Relaxed surfaces of CaCoH3 (Pm-3m)

Miller indices refer to the conventional cell with roughly a = 3.5 Å. A slab's termination, or an adsorbate's site, needn't be the most stable one. Unless it was free, the lattice is the bulk crystal's, which may come from another functional.

A (211) slab (16 Ca, 16 Co and 48 H atoms), relaxed in r2SCAN:
80
Lattice="4.983 0 0 0 12.2059 0 0 0 26.5278" pbc="T T F"
H 0.791 6.079 7.423
H 0.791 12.182 7.423
Ca 0.076 4.017 8.287
H 2.579 4.124 8.298
Ca 0.076 10.12 8.287
H 2.579 10.227 8.298
Co 0.034 0.992 8.393
Co 0.034 7.095 8.393
H 3.806 2.012 8.892
H 3.806 8.115 8.892
H 1.242 2.03 8.986
H 1.242 8.133 8.986
Ca 2.47 0.023 9.604
Co 2.529 3.087 9.63
Ca 2.47 6.126 9.604
Co 2.529 9.19 9.63
H 4.923 6.072 9.723
H 4.923 12.175 9.723
H 1.265 4.081 10.402
H 3.786 4.05 10.408
H 1.265 10.184 10.402
H 3.786 10.153 10.408
Ca 0.017 2.03 11.133
H 2.521 2.038 11.085
Co 0.014 5.073 11.124
Ca 0.017 8.133 11.133
H 2.521 8.141 11.085
Co 0.014 11.176 11.124
H 1.262 0.001 11.817
H 1.262 6.104 11.817
H 3.751 6.095 11.831
H 3.751 12.198 11.831
Co 2.511 1.018 12.531
Ca 2.511 4.074 12.532
Co 2.511 7.121 12.531
Ca 2.511 10.177 12.532
H 0.022 4.07 12.557
H 0.022 10.173 12.557
H 1.265 2.034 13.262
H 3.756 2.034 13.266
H 1.265 8.137 13.262
H 3.756 8.137 13.266
Co 0.019 3.051 13.996
Ca 0.02 6.098 13.996
H 2.514 6.101 13.971
Co 0.019 9.154 13.996
Ca 0.02 12.201 13.996
H 2.514 12.204 13.971
H 1.259 4.076 14.697
H 3.754 4.068 14.71
H 1.259 10.179 14.697
H 3.754 10.171 14.71
H 0.029 2.031 15.442
Ca 2.509 2.038 15.395
Co 2.506 5.098 15.404
H 0.029 8.133 15.442
Ca 2.509 8.141 15.395
Co 2.506 11.201 15.404
H 1.294 0.018 16.12
H 1.294 6.121 16.12
H 3.756 6.091 16.126
H 3.756 12.194 16.126
H 2.431 4.099 16.805
H 2.431 10.202 16.805
Co 0.037 0.982 16.898
Ca 4.961 4.045 16.924
Co 0.037 7.085 16.898
Ca 4.961 10.148 16.924
H 3.734 2.039 17.542
H 3.734 8.142 17.542
H 1.315 2.057 17.636
H 1.315 8.159 17.636
Co 2.526 3.077 18.135
Co 2.526 9.18 18.135
Ca 2.567 0.052 18.24
H 0.087 6.048 18.23
Ca 2.567 6.155 18.24
H 0.087 12.151 18.23
H 3.283 4.093 19.105
H 3.283 10.196 19.105
